Relaxed crystal structures

BaVO3 (P1), relaxed in r2SCAN+U:
{"group": "P1", "cell": {"a": 5.679, "b": 5.693, "c": 11.625, "alpha": 89.04, "beta": 89.88, "gamma": 60.17}, "sites": [["Ba", "1a", 0, 0, 0], ["Ba", "1a", 0.017, 0.9944, 0.3892], ["Ba", "1a", 0.3292, 0.3336, 0.7924], ["Ba", "1a", 0.6635, 0.6662, 0.5864], ["Ba", "1a", 0.6816, 0.6684, 0.1974], ["V", "1a", 0.0009, 0.9956, 0.7034], ["V", "1a", 0.3218, 0.3363, 0.5158], ["V", "1a", 0.3272, 0.3319, 0.069], ["V", "1a", 0.3725, 0.3291, 0.292], ["V", "1a", 0.6631, 0.6657, 0.8875], ["O", "1a", 0.0515, 0.4766, 0.3988], ["O", "1a", 0.1542, 0.1665, 0.5981], ["O", "1a", 0.1637, 0.6668, 0.596], ["O", "1a", 0.1881, 0.6303, 0.1944], ["O", "1a", 0.1985, 0.186, 0.1873], ["O", "1a", 0.3272, 0.8357, 0.7931], ["O", "1a", 0.4858, 0.0326, 0.39], ["O", "1a", 0.4935, 0.4914, 0.9963], ["O", "1a", 0.4949, 0.4861, 0.3892], ["O", "1a", 0.4973, 0.9987, 0.9884], ["O", "1a", 0.6475, 0.1753, 0.5876], ["O", "1a", 0.6521, 0.1781, 0.1955], ["O", "1a", 0.8286, 0.334, 0.7921], ["O", "1a", 0.8335, 0.8476, 0.7839], ["O", "1a", 0.9962, 0.5007, 0.9869]]}

GaVO4 (P3121), relaxed in r2SCAN+U:
{"group": "P3_121", "cell": {"a": 5.26, "c": 11.615}, "sites": [["Ga", "3a", 0.4554, 0, "1/3"], ["V", "3b", 0.4543, 0, "5/6"], ["O", "6c", 0.412, 0.2995, 0.3891], ["O", "6c", 0.4082, 0.281, 0.881]]}

Cu3VO4 (I-42m), relaxed in r2SCANh:
{"group": "I-42m", "cell": {"a": 4.544, "c": 8.927}, "sites": [["V", "2a", 0, 0, 0], ["Cu", "2b", 0, 0, 0.5], ["Cu", "4d", 0, 0.5, 0.25], ["O", "8i", 0.2213, 0.2213, 0.1122]]}

VBO4 (I-4), relaxed in r2SCAN+U:
{"group": "I-4", "cell": {"a": 4.811, "c": 7.227}, "sites": [["V", "2a", 0, 0, 0], ["B", "2c", 0, 0.5, 0.25], ["O", "8g", 0.1019, 0.2729, 0.1343]]}

Cu3VO4 (C2/c), relaxed in r2SCAN+U:
{"group": "C2/c", "cell": {"a": 9.643, "b": 4.467, "c": 9.647, "beta": 118.07}, "sites": [["Cu", "4a", 0, 0, 0], ["Cu", "8f", 0.2291, 0.4578, 0.088], ["V", "4e", 0, 0.5346, 0.25], ["O", "8f", 0.0872, 0.3013, 0.4159], ["O", "8f", 0.1371, 0.2469, 0.7277]]}

ZnV2O6 (C2/c), relaxed in r2SCAN+U:
{"group": "I2/a", "cell": {"a": 9.007, "b": 5.272, "c": 11.543, "beta": 89.05}, "sites": [["Zn", "4e", 0.25, 0.9422, 0], ["V", "8f", 0.0237, 0.2863, 0.1674], ["O", "8f", 0.9537, 0.1064, 0.2852], ["O", "8f", 0.1845, 0.1638, 0.1238], ["O", "8f", 0.9042, 0.2678, 0.0603]]}

GeV2O7 (Pa-3), relaxed in r2SCAN+U:
{"group": "Pa-3", "cell": {"a": 8.362}, "sites": [["Ge", "4a", 0, 0, 0], ["V", "8c", 0.3782, 0.3782, 0.3782], ["O", "4b", 0.5, 0.5, 0.5], ["O", "24d", 0.1043, 0.9368, 0.1864]]}

GaVO4 (C2221), relaxed in r2SCAN+U:
{"group": "C222_1", "cell": {"a": 7.637, "b": 7.653, "c": 7.453}, "sites": [["Ga", "4b", 0, 0.1924, 0.25], ["V", "4a", 0.3089, 0, 0], ["O", "8c", 0.1817, 0.0543, 0.179], ["O", "8c", 0.4375, 0.1733, 0.9413]]}

GaVO4 (P-1), relaxed in r2SCAN+U:
{"group": "P-1", "cell": {"a": 6.644, "b": 7.937, "c": 9.258, "alpha": 96.66, "beta": 106.58, "gamma": 101.41}, "sites": [["Ga", "2i", 0.7519, 0.6966, 0.4111], ["Ga", "2i", 0.4654, 0.8856, 0.2099], ["Ga", "2i", 0.9673, 0.3057, 0.0126], ["V", "2i", 0.0048, 0.9967, 0.257], ["V", "2i", 0.1983, 0.5997, 0.3435], ["V", "2i", 0.5194, 0.2989, 0.129], ["O", "2i", 0.6447, 0.4861, 0.2542], ["O", "2i", 0.2593, 0.4348, 0.4266], ["O", "2i", 0.051, 0.6974, 0.4294], ["O", "2i", 0.1612, 0.0934, 0.4311], ["O", "2i", 0.4525, 0.7408, 0.3604], ["O", "2i", 0.7601, 0.8632, 0.2638], ["O", "2i", 0.5275, 0.1237, 0.2204], ["O", "2i", 0.1509, 0.8713, 0.1734], ["O", "2i", 0.3557, 0.7273, 0.0189], ["O", "2i", 0.2614, 0.2951, 0.0387], ["O", "2i", 0.9478, 0.148, 0.154], ["O", "2i", 0.0516, 0.5267, 0.1464]]}

Cu3VO4 (Pmn21), relaxed in r2SCAN+U:
{"group": "Pmn2_1", "cell": {"a": 6.142, "b": 5.221, "c": 5.543}, "sites": [["Cu", "4b", 0.295, 0.3079, 0.04], ["Cu", "2a", 0.5, 0.868, 0.0421], ["V", "2a", 0, 0.8293, -0.0268], ["O", "4b", 0.243, 0.6707, 0.8868], ["O", "2a", 0, 0.155, 0.8938], ["O", "2a", 0.5, 0.1787, 0.7875]]}

Cu3VO4 (Pnma), relaxed in r2SCAN+U:
{"group": "Pnma", "cell": {"a": 11.399, "b": 6.022, "c": 5.41}, "sites": [["Cu", "8d", 0.1643, 0.4559, 0.2775], ["Cu", "4c", 0.4244, 0.75, 0.279], ["V", "4c", 0.3971, 0.25, 0.2994], ["O", "8d", 0.3264, 0.0099, 0.1871], ["O", "4c", 0.0353, 0.25, 0.337], ["O", "4c", 0.0901, 0.75, 0.1258]]}

Cu3VO4 (Pnnm), relaxed in r2SCAN+U:
{"group": "Pnnm", "cell": {"a": 5.622, "b": 11.141, "c": 2.901}, "sites": [["Cu", "2a", 0, 0, 0], ["Cu", "4g", 0.357, 0.2628, 0], ["V", "2c", 0, 0.5, 0], ["O", "4g", 0.3181, 0.4258, 0], ["O", "4g", 0.3975, 0.1018, 0]]}
